Relaxed surfaces of HfN (P63/mmc)

Miller indices refer to the conventional cell with roughly a = 3.2 Å, c = 10.7 Å. A slab's termination, or an adsorbate's site, needn't be the most stable one. Unless it was free, the lattice is the bulk crystal's, which may come from another functional.

A (10-10) slab (16 Hf and 16 N atoms), relaxed in r2SCAN:
32
Lattice="3.1704 0 0 0 10.6849 0 0 0 26.8979" pbc="T T F"
Hf 1.585 2.671 7.736
N 0 1.251 8.399
N 0 4.091 8.399
Hf 1.585 0.089 9.406
Hf 1.585 5.253 9.406
N 0 6.579 10.212
N 0 9.448 10.212
Hf 0 2.671 10.308
Hf 1.585 8.014 11.041
N 1.585 1.259 11.175
N 1.585 4.083 11.175
Hf 0 5.376 12.1
Hf 0 10.651 12.1
Hf 1.585 2.671 13.038
N 1.585 6.632 12.967
N 1.585 9.395 12.967
N 0 1.289 13.931
N 0 4.053 13.931
Hf 0 8.014 13.86
Hf 1.585 0.034 14.798
Hf 1.585 5.309 14.798
N 0 6.602 15.723
N 0 9.426 15.723
Hf 0 2.671 15.857
Hf 1.585 8.014 16.59
N 1.585 1.236 16.685
N 1.585 4.106 16.685
Hf 0 5.432 17.492
Hf 0 10.596 17.492
N 1.585 6.594 18.499
N 1.585 9.434 18.499
Hf 0 8.014 19.162

A (10-10) slab with O added as an adsorbate (32 Hf, 32 N and 1 O atoms), relaxed in r2SCAN with the first 32 atoms held:
65
Lattice="6.3408 0 0 0 10.6849 0 0 0 26.8979" pbc="T T F"
Hf 1.585 2.671 6.486
Hf 4.756 2.671 6.486
N 0 1.251 7.149
N 3.17 1.251 7.149
N 0 4.091 7.149
N 3.17 4.091 7.149
Hf 1.585 0.089 8.156
Hf 4.756 0.089 8.156
Hf 1.585 5.253 8.156
Hf 4.756 5.253 8.156
N 0 6.579 8.962
N 3.17 6.579 8.962
N 0 9.448 8.962
N 3.17 9.448 8.962
Hf 0 2.671 9.058
Hf 3.17 2.671 9.058
Hf 1.585 8.014 9.791
Hf 4.756 8.014 9.791
N 1.585 1.259 9.925
N 4.756 1.259 9.925
N 1.585 4.083 9.925
N 4.756 4.083 9.925
Hf 0 5.376 10.85
Hf 3.17 5.376 10.85
Hf 0 10.651 10.85
Hf 3.17 10.651 10.85
N 1.585 6.632 11.717
N 4.756 6.632 11.717
N 1.585 9.395 11.717
N 4.756 9.395 11.717
Hf 1.585 2.671 11.788
Hf 4.756 2.671 11.788
Hf 0.001 8.014 12.613
Hf 3.169 8.014 12.613
N 0.001 1.288 12.686
N 3.17 1.288 12.686
N 0.001 4.055 12.686
N 3.17 4.055 12.686
Hf 1.585 0.03 13.549
Hf 4.756 0.028 13.547
Hf 1.585 5.313 13.549
Hf 4.756 5.314 13.548
N 3.176 6.602 14.466
N 6.336 6.602 14.466
N 3.176 9.426 14.467
N 6.335 9.426 14.467
Hf 0.002 2.671 14.608
Hf 3.168 2.672 14.608
Hf 1.585 8.014 15.322
N 1.585 1.228 15.441
N 4.756 1.231 15.443
N 1.585 4.116 15.442
N 4.756 4.112 15.444
Hf 4.756 8.014 15.378
Hf 3.183 5.453 16.24
Hf 6.33 5.453 16.24
Hf 3.182 10.576 16.24
Hf 6.329 10.575 16.24
N 1.586 6.594 17.136
N 1.585 9.434 17.136
N 4.756 6.595 17.288
N 4.755 9.433 17.287
Hf 0.108 8.013 18.032
Hf 3.061 8.015 18.033
O 1.584 8.014 19.395
